Relaxed structures: Pna21 ZnSiN2(010) on Pnna GeAsSe(001)

2 cells of ZnSiN2(010) on 1 of GeAsSe(001), with [001] along [100]; the film is strained by +1.5% and −2.6% in the plane and +0.7% along its normal. The learned potential PET-MAD placed the film on the substrate, for up to three pairs of terminations. DFT then relaxed up to 6 Å on each side of the interface, with the rest of the substrate held and the rest of the film rigid, and the same atoms of each slab alone.

The strained slab of Pna21 ZnSiN2(010) alone (48 N, 24 Si and 24 Zn atoms), relaxed in r2SCAN+rVV10:
96
Lattice="5.0911 0 0 0 10.1889 0 0 0 30.72" pbc="T T F"
N 2.592 4.109 6.495
N 2.592 9.203 6.495
Zn 4.473 4.167 6.797
Zn 4.473 9.261 6.797
N 0.356 0.791 6.925
N 0.356 5.886 6.925
Si 1.988 0.455 7.003
Si 1.988 5.549 7.003
N 2.891 1.398 8.107
N 2.891 6.492 8.107
Zn 2.056 3.206 8.225
Zn 2.056 8.3 8.225
Si 4.64 1.489 8.273
Si 4.64 6.583 8.273
N 0.028 3.137 8.453
N 0.028 8.231 8.453
N 0.013 0.595 9.71
N 0.013 5.69 9.71
Zn 2.06 0.69 9.888
Si 4.615 4.029 9.869
Zn 2.06 5.785 9.888
Si 4.615 9.124 9.869
N 2.871 3.927 10.021
N 2.871 9.022 10.021
N 0.329 3.383 11.264
N 0.329 8.478 11.264
Zn 4.61 1.526 11.446
Si 2.073 3.287 11.42
Zn 4.61 6.62 11.446
Si 2.073 8.382 11.42
N 2.568 1.634 11.598
N 2.568 6.728 11.598
N 2.564 4.178 12.837
N 2.564 9.273 12.837
Si 2.072 0.737 13.007
Zn 4.611 4.074 12.993
Si 2.072 5.832 13.007
Zn 4.611 9.168 12.993
N 0.331 0.836 13.175
N 0.331 5.931 13.175
N 2.875 1.387 14.402
N 2.875 6.482 14.402
Si 4.617 1.485 14.569
Zn 2.062 3.244 14.583
Si 4.617 6.58 14.569
Zn 2.062 8.339 14.583
N 0.017 3.139 14.738
N 0.017 8.233 14.738
N 0.018 0.591 15.982
N 0.018 5.686 15.982
Zn 2.064 0.697 16.138
Zn 2.064 5.792 16.138
Si 4.617 4.033 16.152
Si 4.617 9.127 16.152
N 2.875 3.933 16.317
N 2.875 9.028 16.317
N 0.329 3.382 17.546
N 0.329 8.477 17.546
Zn 4.611 1.525 17.726
Si 2.071 3.285 17.712
Zn 4.611 6.62 17.726
Si 2.071 8.38 17.712
N 2.565 1.633 17.883
N 2.565 6.727 17.883
N 2.564 4.178 19.123
N 2.564 9.273 19.123
Si 2.069 0.737 19.296
Zn 4.608 4.071 19.27
Si 2.069 5.832 19.296
Zn 4.608 9.166 19.27
N 0.325 0.834 19.451
N 0.325 5.929 19.451
N 2.866 1.376 20.698
N 2.866 6.47 20.698
Si 4.612 1.478 20.847
Zn 2.058 3.231 20.825
Si 4.612 6.572 20.847
Zn 2.058 8.325 20.825
N 0.011 3.139 21.005
N 0.011 8.233 21.005
N 0.023 0.589 22.263
N 0.023 5.683 22.263
Si 4.638 4.037 22.437
Si 4.638 9.131 22.437
Zn 2.054 0.654 22.496
Zn 2.054 5.748 22.496
N 2.889 3.945 22.603
N 2.889 9.039 22.603
Si 1.986 3.003 23.698
Si 1.986 8.098 23.698
N 0.356 3.341 23.786
N 0.356 8.436 23.786
Zn 4.472 1.631 23.917
Zn 4.472 6.725 23.917
N 2.596 1.569 24.217
N 2.596 6.663 24.217

The interface (16 As, 16 Ge, 48 N, 16 Se, 24 Si and 24 Zn atoms), relaxed in r2SCAN+rVV10:
144
Lattice="5.0911 0 0 0 10.1889 0 0 0 53.76" pbc="T T F"
Se 4.739 1.583 6.55
Se 2.9 8.609 6.547
As 2.148 4.232 6.825
As 0.402 5.965 6.824
Ge 3.823 0 8.032
Ge 1.03 2.556 8.224
Ge 1.521 7.64 8.226
Ge 3.821 5.096 8.428
As 2.145 0.879 9.624
As 0.406 9.315 9.63
Se 4.718 3.491 9.903
Se 2.925 6.698 9.903
Se 2.181 3.502 12.526
Se 0.365 6.687 12.526
As 4.691 0.873 12.761
As 2.945 9.316 12.761
Ge 1.273 5.094 14.012
Ge 3.595 2.547 14.188
Ge 4.041 7.642 14.188
Ge 1.273 0 14.363
As 4.691 4.222 15.614
As 2.945 5.967 15.614
Se 2.181 1.592 15.849
Se 0.365 8.597 15.849
Se 4.726 1.592 18.448
Se 2.91 8.597 18.448
As 2.146 4.222 18.683
As 0.4 5.967 18.683
Ge 3.818 0 19.934
Ge 1.05 2.547 20.11
Ge 1.496 7.642 20.11
Ge 3.818 5.094 20.285
As 2.146 0.873 21.536
As 0.4 9.316 21.536
Se 4.726 3.502 21.771
Se 2.91 6.687 21.771
Se 2.225 3.546 24.302
Se 0.346 6.758 24.383
As 4.663 0.827 24.69
As 2.886 9.326 24.702
Ge 1.312 5.131 25.797
Ge 3.562 2.556 26.005
Ge 4.031 7.675 26.095
Ge 1.247 0.036 26.319
As 4.711 4.214 27.355
As 2.954 5.954 27.435
Se 1.961 1.865 27.657
Se 0.566 8.404 27.733
N 2.764 3.939 29.641
N 2.78 9.012 29.574
Zn 1.947 0.543 29.878
N 5.067 0.604 29.932
Zn 1.922 5.681 29.877
Si 4.387 9.246 29.889
Si 4.371 4.168 29.973
N 5.066 5.712 29.958
N 5.067 3.137 31.14
N 5.062 8.249 31.136
Si 4.556 1.483 31.314
Zn 1.991 3.214 31.301
Si 4.551 6.612 31.338
Zn 2.002 8.33 31.259
N 2.817 1.391 31.515
N 2.813 6.492 31.517
N 0.267 0.867 32.742
N 0.263 5.963 32.749
Si 2.011 0.744 32.909
Zn 4.545 4.102 32.936
Si 2.008 5.846 32.913
Zn 4.549 9.195 32.919
N 2.501 4.186 33.069
N 2.502 9.276 33.064
N 2.505 1.641 34.322
N 2.503 6.737 34.324
Zn 4.547 1.538 34.468
Si 2.012 3.295 34.482
Zn 4.545 6.641 34.476
Si 2.012 8.393 34.478
N 0.268 3.4 34.647
N 0.267 8.497 34.645
N 2.813 3.949 35.877
N 2.813 9.043 35.877
Si 4.556 4.047 36.044
Si 4.556 9.141 36.044
Zn 2.001 0.711 36.058
Zn 2.001 5.806 36.058
N 5.046 0.606 36.213
N 5.046 5.7 36.213
N 5.048 3.153 37.456
N 5.048 8.247 37.456
Si 4.555 1.5 37.626
Zn 2.002 3.259 37.612
Si 4.555 6.594 37.626
Zn 2.002 8.353 37.612
N 2.813 1.4 37.791
N 2.813 6.495 37.791
N 0.267 0.85 39.02
N 0.267 5.944 39.02
Si 2.009 0.752 39.186
Zn 4.549 4.087 39.2
Si 2.009 5.847 39.186
Zn 4.549 9.181 39.2
N 2.503 4.194 39.358
N 2.503 9.289 39.358
N 2.502 1.646 40.598
N 2.502 6.74 40.598
Zn 4.549 1.541 40.754
Si 2.011 3.299 40.768
Zn 4.549 6.635 40.754
Si 2.011 8.393 40.768
N 0.269 3.398 40.936
N 0.269 8.492 40.936
N 2.813 3.949 42.163
N 2.813 9.043 42.163
Zn 1.999 0.709 42.333
Si 4.558 4.047 42.332
Zn 1.999 5.803 42.333
Si 4.558 9.141 42.332
N 5.047 0.607 42.489
N 5.047 5.702 42.489
N 5.043 3.16 43.749
N 5.043 8.254 43.749
Si 4.554 1.501 43.901
Zn 1.996 3.238 43.855
Si 4.554 6.595 43.901
Zn 1.996 8.332 43.855
N 2.806 1.381 44.063
N 2.806 6.475 44.063
N 0.264 0.856 45.301
N 0.264 5.95 45.301
Si 2.002 0.743 45.48
Si 2.002 5.838 45.48
Zn 4.54 4.13 45.551
N 2.52 4.194 45.648
Zn 4.54 9.224 45.551
N 2.52 9.288 45.648
Si 1.777 3.134 46.759
Si 1.777 8.229 46.759
N 2.518 1.632 46.867
Zn 4.436 1.746 46.931
N 2.518 6.726 46.867
Zn 4.436 6.84 46.931
N 0.238 3.408 47.232
N 0.238 8.502 47.232

The strained slab of Pna21 ZnSiN2(010) alone (48 N, 24 Si and 24 Zn atoms), relaxed in r2SCAN+rVV10:
96
Lattice="5.0911 0 0 0 10.1889 0 0 0 30.72" pbc="T T F"
N 2.775 3.945 6.531
N 2.775 9.039 6.531
Zn 1.9 0.528 6.821
Zn 1.9 5.622 6.82
N 5.064 0.62 6.89
N 5.065 5.714 6.89
Si 4.32 4.214 6.988
Si 4.32 9.308 6.988
N 5.064 3.159 8.108
N 5.064 8.253 8.108
Zn 1.994 3.221 8.208
Zn 1.994 8.315 8.208
Si 4.552 1.513 8.275
Si 4.552 6.607 8.275
N 2.814 1.399 8.462
N 2.814 6.494 8.462
N 0.264 0.878 9.696
N 0.264 5.972 9.696
Si 2.01 0.755 9.86
Zn 4.546 4.115 9.905
Si 2.01 5.849 9.86
Zn 4.546 9.209 9.905
N 2.501 4.19 10.016
N 2.501 9.285 10.016
N 2.505 1.648 11.274
N 2.505 6.743 11.274
Zn 4.547 1.549 11.427
Si 2.015 3.304 11.432
Zn 4.547 6.643 11.427
Si 2.015 8.399 11.432
N 0.271 3.406 11.602
N 0.271 8.5 11.602
N 2.815 3.955 12.83
N 2.815 9.049 12.83
Zn 2.002 0.718 13.011
Si 4.557 4.053 12.997
Zn 2.002 5.812 13.011
Si 4.557 9.147 12.997
N 5.048 0.612 13.167
N 5.048 5.706 13.167
N 5.049 3.159 14.41
N 5.049 8.253 14.41
Si 4.557 1.506 14.58
Zn 2.003 3.265 14.566
Si 4.557 6.6 14.58
Zn 2.003 8.359 14.566
N 2.814 1.407 14.745
N 2.814 6.501 14.745
N 0.269 0.856 15.974
N 0.269 5.95 15.974
Si 2.011 0.758 16.14
Si 2.011 5.853 16.14
Zn 4.551 4.093 16.154
Zn 4.551 9.187 16.154
N 2.505 4.2 16.311
N 2.505 9.295 16.311
N 2.504 1.652 17.552
N 2.504 6.746 17.552
Zn 4.551 1.547 17.708
Si 2.012 3.305 17.722
Zn 4.551 6.641 17.708
Si 2.012 8.399 17.722
N 0.271 3.404 17.89
N 0.271 8.498 17.89
N 2.815 3.955 19.117
N 2.815 9.049 19.117
Zn 2 0.715 19.286
Si 4.559 4.053 19.285
Zn 2 5.809 19.286
Si 4.559 9.147 19.285
N 5.049 0.614 19.443
N 5.049 5.708 19.443
N 5.045 3.166 20.703
N 5.045 8.26 20.703
Zn 1.998 3.244 20.809
Zn 1.998 8.338 20.809
Si 4.555 1.507 20.854
Si 4.555 6.602 20.854
N 2.808 1.387 21.017
N 2.808 6.481 21.017
N 0.265 0.862 22.255
N 0.265 5.957 22.255
Si 2.004 0.749 22.433
Si 2.004 5.844 22.433
Zn 4.542 4.136 22.505
Zn 4.542 9.23 22.505
N 2.522 4.2 22.602
N 2.522 9.294 22.602
Si 1.779 3.14 23.713
Si 1.779 8.235 23.713
N 2.52 1.638 23.821
N 2.52 6.732 23.821
Zn 4.438 1.752 23.885
Zn 4.438 6.846 23.885
N 0.24 3.414 24.185
N 0.24 8.508 24.185
